Relaxed structures from a DFT study of ZrCp(NMe2)3 adsorbed on Mo(110), with half a layer of O in threefold hollows (2×1)

They can include metastable forms and reference structures, such as a clean host or a free molecule. Learned potentials proposed many of the starting structures, and made any amorphous part.

A slab (C11H23Mo64N3O8Zr), relaxed in vdW-DF2 with the first 32 atoms held:
110
Lattice="11.1831 0 0 -3.7277 10.5435 0 0 0 32.8576" pbc="T T F"
Mo 0.932 1.318 5.134
Mo 3.727 1.318 5.134
Mo 6.523 1.318 5.134
Mo 9.319 1.318 5.134
Mo 0 3.954 5.134
Mo 2.796 3.954 5.134
Mo 5.592 3.954 5.134
Mo 8.387 3.954 5.134
Mo -0.932 6.59 5.134
Mo 1.864 6.59 5.134
Mo 4.66 6.59 5.134
Mo 7.456 6.59 5.134
Mo -1.864 9.226 5.134
Mo 0.932 9.226 5.134
Mo 3.727 9.226 5.134
Mo 6.523 9.226 5.134
Mo 0 0 7.417
Mo 2.796 0 7.417
Mo 5.592 0 7.417
Mo 8.387 0 7.417
Mo -0.932 2.636 7.417
Mo 1.864 2.636 7.417
Mo 4.66 2.636 7.417
Mo 7.456 2.636 7.417
Mo -1.864 5.272 7.417
Mo 0.932 5.272 7.417
Mo 3.727 5.272 7.417
Mo 6.523 5.272 7.417
Mo -2.796 7.907 7.417
Mo 0 7.907 7.417
Mo 2.796 7.907 7.417
Mo 5.592 7.907 7.417
Mo 0.911 1.326 9.738
Mo 6.508 1.346 9.742
Mo 9.301 1.334 9.678
Mo 3.688 1.351 9.704
Mo 2.791 3.942 9.731
Mo 5.606 3.965 9.738
Mo 8.381 3.97 9.681
Mo -0.933 6.596 9.744
Mo 1.842 6.609 9.654
Mo 4.654 6.601 9.714
Mo 7.443 6.617 9.673
Mo -1.864 9.23 9.726
Mo 0.919 9.245 9.677
Mo 3.723 9.233 9.735
Mo 6.497 9.237 9.666
Mo 0.013 3.947 9.761
Mo 5.46 0.115 11.922
Mo 11.045 0.103 11.916
Mo 9.168 5.341 11.949
Mo 3.594 5.425 11.896
Mo 2.675 7.963 11.945
Mo 8.255 7.99 11.92
Mo 7.503 2.601 11.999
Mo 10.145 2.751 11.961
Mo 0.962 5.232 11.983
Mo 6.545 5.211 11.969
Mo 0.032 7.856 11.992
Mo 5.627 7.877 11.986
Mo -0.956 10.482 11.97
Mo 4.688 10.496 12.004
Mo 4.547 2.62 12.099
Mo 1.934 2.632 12.206
O 6.967 0.92 13.141
O 5.128 6.203 13.121
O -1.425 8.805 13.132
O 4.119 8.818 13.133
O 1.291 0.835 13.167
O 6.099 3.579 13.178
O -0.461 6.157 13.251
O 0.383 3.68 13.356
N 3.402 2.651 13.97
H 3.211 4.761 14.295
H 3.573 0.536 14.374
H 9.931 2.187 14.732
C 3.443 3.848 14.845
C 3.573 1.49 14.898
H 7.046 6.372 14.865
H 8.596 7.24 14.92
H 2.324 6.916 15.132
H -0.04 8.226 15.179
H 0.097 1.228 15.349
H 4.437 3.972 15.292
Zr -0.334 4.989 15.263
H 4.531 1.579 15.425
N 8.726 5.154 15.365
C 8.007 6.449 15.385
H 6.887 4.094 15.478
H 2.76 1.468 15.632
C 10.493 1.936 15.635
H 2.7 3.739 15.638
C 1.52 6.752 15.834
H 8.296 3.142 15.94
C 0.285 7.469 15.876
C 7.854 4.132 15.992
H 9.794 1.422 16.311
N -0.127 3.142 16.285
H 7.785 6.753 16.421
C 1.531 5.843 16.927
C -0.458 6.998 16.987
H 7.673 4.375 17.051
H 2.341 5.184 17.194
H -1.431 7.345 17.293
H 1.224 1.901 17.367
C 0.496 2.707 17.548
C 0.299 5.982 17.628
H 1.014 3.518 18.05
H -0.26 2.304 18.238
H -0.003 5.436 18.508
